Relaxed structures: Pnnm OsAs2(001) on I-42d CuInS2(101)

2 cells of OsAs2(001) on 2 of CuInS2(101), with [100] along [010]; the film is strained by +1.6% and +0.0% in the plane and −0.6% along its normal. The learned potential PET-MAD placed the film on the substrate, for up to three pairs of terminations. DFT then relaxed up to 6 Å on each side of the interface, with the rest of the substrate held and the rest of the film rigid, and the same atoms of each slab alone.

The interface (60 As, 20 Cu, 20 In, 30 Os and 40 S atoms), relaxed in r2SCAN+rVV10:
170
Lattice="5.4971 0 0 0 12.3887 0 0 0 60.48" pbc="T T F"
S 1.465 2.058 7.005
S 4.213 8.253 7.005
Cu 5.491 0.662 7.642
Cu 2.743 6.857 7.642
Cu 0.31 3.42 8.293
Cu 3.058 9.614 8.293
S 1.242 5.568 8.472
S 3.99 11.762 8.472
In 2.645 1.441 9.053
In 5.393 7.635 9.053
S 4.224 3.237 9.837
S 1.476 9.432 9.837
In 2.75 5.154 10.421
In 0.001 11.348 10.421
S 1.394 0.859 11.161
S 4.143 7.053 11.161
Cu 0.013 2.629 11.643
Cu 2.761 8.823 11.643
S 1.215 4.486 12.255
S 3.963 10.68 12.255
Cu 2.748 0.145 12.871
Cu 0 6.339 12.871
S 4.123 1.927 13.344
S 1.374 8.122 13.344
In 2.748 3.852 14.102
In 0 10.046 14.102
S 4.282 5.705 14.718
S 1.534 11.899 14.718
In 0 1.364 15.334
In 2.748 7.559 15.334
S 1.374 3.289 16.093
S 4.123 9.483 16.093
Cu 0 5.071 16.566
Cu 2.748 11.266 16.566
S 3.963 0.73 17.181
S 1.215 6.925 17.181
Cu 2.748 2.584 17.797
Cu 0 8.778 17.797
S 4.123 4.367 18.27
S 1.374 10.561 18.27
In 0 0.097 19.029
In 2.748 6.291 19.029
S 1.534 1.95 19.645
S 4.282 8.144 19.645
In 0 3.803 20.26
In 2.748 9.998 20.26
S 1.374 5.728 21.019
S 4.123 11.922 21.019
Cu 2.748 1.316 21.492
Cu 0 7.51 21.492
S 3.963 3.17 22.108
S 1.215 9.364 22.108
Cu 2.748 5.023 22.724
Cu 0 11.217 22.724
S 1.374 0.611 23.196
S 4.123 6.806 23.196
In 0 2.536 23.955
In 2.748 8.73 23.955
S 1.534 4.389 24.571
S 4.282 10.584 24.571
In 2.748 0.048 25.187
In 0 6.243 25.187
S 4.095 1.976 25.928
S 1.446 8.102 25.984
Cu 2.799 3.815 26.419
Cu 0.028 9.861 26.364
S 1.207 11.757 26.971
S 3.962 5.662 27.082
Cu 5.492 1.23 27.607
S 1.249 3.118 27.957
Cu 2.583 7.433 27.971
S 4.271 9.037 28.1
In 2.872 10.936 28.615
In 0.064 5.117 28.949
S 4.362 0.399 29.386
In 2.308 1.799 29.769
S 1.325 7.079 29.838
S 3.82 3.848 30.28
In 5.131 9.13 30.538
S 1.66 10.701 30.707
As 2.312 1.59 32.365
Os 3.276 9.991 32.415
As 4.234 12.266 32.43
Os 3.41 3.915 32.479
As 2.39 7.746 32.487
As 4.267 6.096 32.639
As 5.123 9.213 33.812
As 1.499 10.854 33.848
Os 0.535 0.726 33.89
As 5.108 3.005 33.872
As 1.546 4.641 33.867
Os 0.59 6.926 33.931
As 2.345 1.546 35.401
As 2.389 7.758 35.432
Os 3.301 10.013 35.402
As 4.224 12.279 35.399
Os 3.303 3.809 35.456
As 4.231 6.068 35.468
Os 0.543 0.712 36.898
As 5.109 2.98 36.911
As 1.489 4.63 36.91
Os 0.556 6.914 36.894
As 5.109 9.192 36.886
As 1.496 10.832 36.889
As 2.361 1.545 38.417
Os 3.301 3.813 38.417
As 4.244 6.079 38.418
As 2.361 7.739 38.417
Os 3.301 10.007 38.417
As 4.244 12.273 38.418
Os 0.553 0.713 39.92
As 5.106 2.979 39.92
As 1.492 4.64 39.919
Os 0.553 6.907 39.92
As 5.106 9.174 39.92
As 1.492 10.835 39.919
As 2.361 1.545 41.427
Os 3.301 3.813 41.427
As 4.244 6.079 41.428
As 2.361 7.739 41.427
Os 3.301 10.007 41.427
As 4.244 12.273 41.428
Os 0.553 0.713 42.93
As 5.106 2.979 42.93
As 1.492 4.64 42.929
Os 0.553 6.907 42.93
As 5.106 9.174 42.93
As 1.492 10.835 42.929
As 2.361 1.545 44.436
Os 3.301 3.813 44.436
As 4.244 6.079 44.438
As 2.361 7.739 44.436
Os 3.301 10.007 44.436
As 4.244 12.273 44.438
Os 0.553 0.713 45.939
As 5.106 2.979 45.94
As 1.492 4.64 45.938
Os 0.553 6.907 45.939
As 5.106 9.174 45.94
As 1.492 10.835 45.938
As 2.361 1.545 47.446
Os 3.301 3.813 47.446
As 4.244 6.079 47.447
As 2.361 7.739 47.446
Os 3.301 10.007 47.446
As 4.244 12.273 47.447
Os 0.553 0.715 48.975
As 5.098 2.991 48.967
As 1.505 4.633 48.967
Os 0.553 6.909 48.975
As 5.098 9.185 48.967
As 1.505 10.827 48.967
As 2.363 1.54 50.473
Os 3.302 3.813 50.463
As 4.243 6.082 50.474
As 2.363 7.735 50.473
Os 3.302 10.007 50.463
As 4.243 12.276 50.474
Os 0.556 0.714 51.983
As 5.116 2.98 52.041
As 1.489 4.642 52.041
Os 0.556 6.909 51.983
As 5.116 9.175 52.041
As 1.489 10.836 52.041
Os 3.301 3.808 53.312
Os 3.301 10.002 53.312
As 2.389 1.614 53.461
As 4.212 6.003 53.463
As 2.389 7.809 53.461
As 4.212 12.198 53.463

The strained slab of Pnnm OsAs2(001) alone (60 As and 30 Os atoms), relaxed in r2SCAN+rVV10:
90
Lattice="5.4971 0 0 0 12.3887 0 0 0 34.56" pbc="T T F"
As 2.371 1.584 6.781
As 4.191 6.018 6.781
As 2.371 7.778 6.781
As 4.191 12.213 6.781
Os 3.281 3.801 6.872
Os 3.281 9.995 6.872
As 5.061 2.967 8.221
As 1.502 4.635 8.221
As 5.061 9.162 8.221
As 1.502 10.829 8.221
Os 0.532 0.704 8.258
Os 0.532 6.898 8.258
As 2.341 1.53 9.759
Os 3.282 3.801 9.783
As 4.221 6.072 9.76
As 2.341 7.724 9.759
Os 3.281 9.995 9.783
As 4.221 12.267 9.76
Os 0.533 0.704 11.253
As 5.088 2.974 11.266
As 1.474 4.628 11.265
Os 0.533 6.898 11.253
As 5.088 9.168 11.266
As 1.474 10.822 11.265
As 2.341 1.534 12.77
Os 3.28 3.801 12.77
As 4.223 6.067 12.771
As 2.341 7.728 12.77
Os 3.28 9.996 12.77
As 4.223 12.262 12.771
Os 0.533 0.702 14.273
As 5.085 2.968 14.274
As 1.471 4.629 14.272
Os 0.533 6.896 14.273
As 5.085 9.162 14.274
As 1.471 10.823 14.272
As 2.341 1.534 15.78
Os 3.28 3.801 15.78
As 4.223 6.067 15.781
As 2.341 7.728 15.78
Os 3.28 9.996 15.78
As 4.223 12.262 15.781
Os 0.533 0.702 17.283
As 5.085 2.968 17.283
As 1.471 4.629 17.282
Os 0.533 6.896 17.283
As 5.085 9.162 17.283
As 1.471 10.823 17.282
As 2.341 1.534 18.789
Os 3.28 3.801 18.789
As 4.223 6.067 18.791
As 2.341 7.728 18.789
Os 3.28 9.996 18.789
As 4.223 12.262 18.791
Os 0.533 0.702 20.293
As 5.085 2.968 20.293
As 1.471 4.629 20.291
Os 0.533 6.896 20.293
As 5.085 9.162 20.293
As 1.471 10.823 20.291
As 2.341 1.534 21.799
Os 3.28 3.801 21.799
As 4.223 6.067 21.801
As 2.341 7.728 21.799
Os 3.28 9.996 21.799
As 4.223 12.262 21.801
Os 0.533 0.703 23.328
As 5.078 2.98 23.32
As 1.484 4.622 23.32
Os 0.533 6.897 23.328
As 5.078 9.174 23.32
As 1.484 10.816 23.32
As 2.342 1.529 24.826
Os 3.281 3.801 24.816
As 4.223 6.07 24.827
As 2.342 7.723 24.826
Os 3.281 9.996 24.816
As 4.223 12.265 24.827
Os 0.535 0.703 26.336
Os 0.535 6.897 26.336
As 5.095 2.969 26.394
As 1.468 4.631 26.394
As 5.095 9.163 26.394
As 1.468 10.825 26.394
Os 3.28 3.797 27.665
Os 3.28 9.991 27.665
As 2.368 1.603 27.814
As 4.191 5.992 27.816
As 2.368 7.797 27.814
As 4.191 12.186 27.816

The interface (60 As, 20 Cu, 20 In, 30 Os and 40 S atoms), relaxed in r2SCAN+rVV10:
170
Lattice="5.4971 0 0 0 12.3887 0 0 0 60.48" pbc="T T F"
S 1.353 5.666 6.996
S 4.101 11.86 6.996
S 4.359 3.288 8.197
S 1.611 9.483 8.197
In 3.139 1.217 8.281
In 0.39 7.411 8.281
In 2.766 5.019 8.862
In 0.017 11.214 8.862
S 1.266 0.827 9.779
S 4.014 7.021 9.779
Cu 5.394 2.672 10.137
Cu 2.646 8.867 10.137
S 1.237 4.461 10.781
S 3.985 10.655 10.781
Cu 2.767 0.115 11.383
Cu 0.018 6.309 11.383
S 4.109 1.922 11.893
S 1.361 8.117 11.893
In 2.748 3.852 12.641
In 0 10.046 12.641
S 4.282 5.705 13.256
S 1.534 11.899 13.256
In 0 1.364 13.872
In 2.748 7.559 13.872
S 1.374 3.289 14.631
S 4.123 9.483 14.631
Cu 0 5.071 15.104
Cu 2.748 11.266 15.104
S 3.963 0.73 15.719
S 1.215 6.925 15.719
Cu 2.748 2.584 16.335
Cu 0 8.778 16.335
S 4.123 4.367 16.808
S 1.374 10.561 16.808
In 0 0.097 17.567
In 2.748 6.291 17.567
S 1.534 1.95 18.183
S 4.282 8.144 18.183
In 0 3.803 18.798
In 2.748 9.998 18.798
S 1.374 5.728 19.557
S 4.123 11.922 19.557
Cu 2.748 1.316 20.03
Cu 0 7.51 20.03
S 3.963 3.17 20.646
S 1.215 9.364 20.646
Cu 2.748 5.023 21.262
Cu 0 11.217 21.262
S 1.374 0.611 21.734
S 4.123 6.806 21.734
In 0 2.536 22.493
In 2.748 8.73 22.493
S 1.534 4.389 23.109
S 4.282 10.584 23.109
In 2.748 0.048 23.725
In 0 6.243 23.725
S 4.123 1.972 24.483
S 1.374 8.167 24.483
Cu 2.748 3.755 24.956
Cu 0 9.95 24.956
S 3.963 5.609 25.572
S 1.215 11.803 25.572
Cu 5.48 1.264 26.205
Cu 2.759 7.478 26.2
S 1.357 3.048 26.639
S 4.216 9.2 26.707
In 2.768 11.094 27.34
In 0.035 4.993 27.397
S 4.172 0.616 27.983
S 1.547 6.87 28.073
In 2.613 2.454 28.727
In 0.06 8.743 28.795
S 3.967 4.5 29.299
S 1.542 10.648 29.426
Cu 3.093 6.58 29.67
Cu 5.006 11.937 29.851
S 0.82 1.529 30.219
Cu 5.447 3.627 30.691
S 4.189 8.172 30.747
Cu 3.168 10.463 31.089
As 4.95 11.638 32.244
Os 0.484 1.578 32.47
As 5.063 5.376 32.463
Os 0.327 7.709 32.477
As 1.275 9.925 32.494
As 1.409 3.814 32.596
As 2.222 0.681 33.843
As 2.215 6.865 33.822
As 4.167 2.318 33.883
As 4.107 8.512 33.919
Os 3.175 10.784 33.87
Os 3.234 4.596 33.956
Os 0.441 1.474 35.445
As 5.014 5.41 35.445
Os 0.444 7.674 35.424
As 1.368 9.951 35.421
As 4.97 11.606 35.388
As 1.393 3.746 35.465
As 2.244 0.654 36.911
As 4.13 2.301 36.92
Os 3.193 4.579 36.921
As 2.249 6.853 36.912
As 4.13 8.502 36.917
Os 3.182 10.774 36.902
Os 0.44 1.482 38.427
As 1.383 3.748 38.429
As 4.997 5.409 38.427
Os 0.44 7.676 38.427
As 1.383 9.942 38.429
As 4.997 11.603 38.427
As 2.245 0.648 39.931
As 4.128 2.309 39.929
Os 3.189 4.577 39.93
As 2.245 6.843 39.931
As 4.128 8.504 39.929
Os 3.189 10.771 39.93
Os 0.44 1.482 41.437
As 1.383 3.748 41.438
As 4.997 5.409 41.437
Os 0.44 7.676 41.437
As 1.383 9.942 41.438
As 4.997 11.603 41.437
As 2.245 0.648 42.941
As 4.128 2.309 42.939
Os 3.189 4.577 42.94
As 2.245 6.843 42.941
As 4.128 8.504 42.939
Os 3.189 10.771 42.94
Os 0.44 1.482 44.447
As 1.383 3.748 44.448
As 4.997 5.409 44.447
Os 0.44 7.676 44.447
As 1.383 9.942 44.448
As 4.997 11.603 44.447
As 4.128 2.309 45.949
Os 3.189 4.577 45.95
As 4.128 8.504 45.949
Os 3.189 10.771 45.95
As 2.245 0.648 45.95
As 2.245 6.843 45.95
Os 0.44 1.482 47.456
As 1.383 3.748 47.458
As 4.997 5.409 47.456
Os 0.44 7.676 47.456
As 1.383 9.942 47.458
As 4.997 11.603 47.456
As 2.237 0.66 48.978
As 4.141 2.302 48.977
Os 3.189 4.578 48.985
As 2.237 6.855 48.978
As 4.141 8.496 48.977
Os 3.189 10.773 48.985
Os 0.441 1.482 50.473
As 1.382 3.751 50.484
As 4.999 5.404 50.483
Os 0.441 7.676 50.473
As 1.382 9.945 50.484
As 4.999 11.598 50.483
Os 3.192 4.578 51.994
Os 3.192 10.772 51.994
As 2.255 0.649 52.052
As 4.125 2.311 52.051
As 2.255 6.844 52.052
As 4.125 8.506 52.051
Os 0.44 1.477 53.322
Os 0.44 7.672 53.322
As 1.35 3.672 53.473
As 5.025 5.478 53.471
As 1.35 9.867 53.473
As 5.025 11.672 53.471
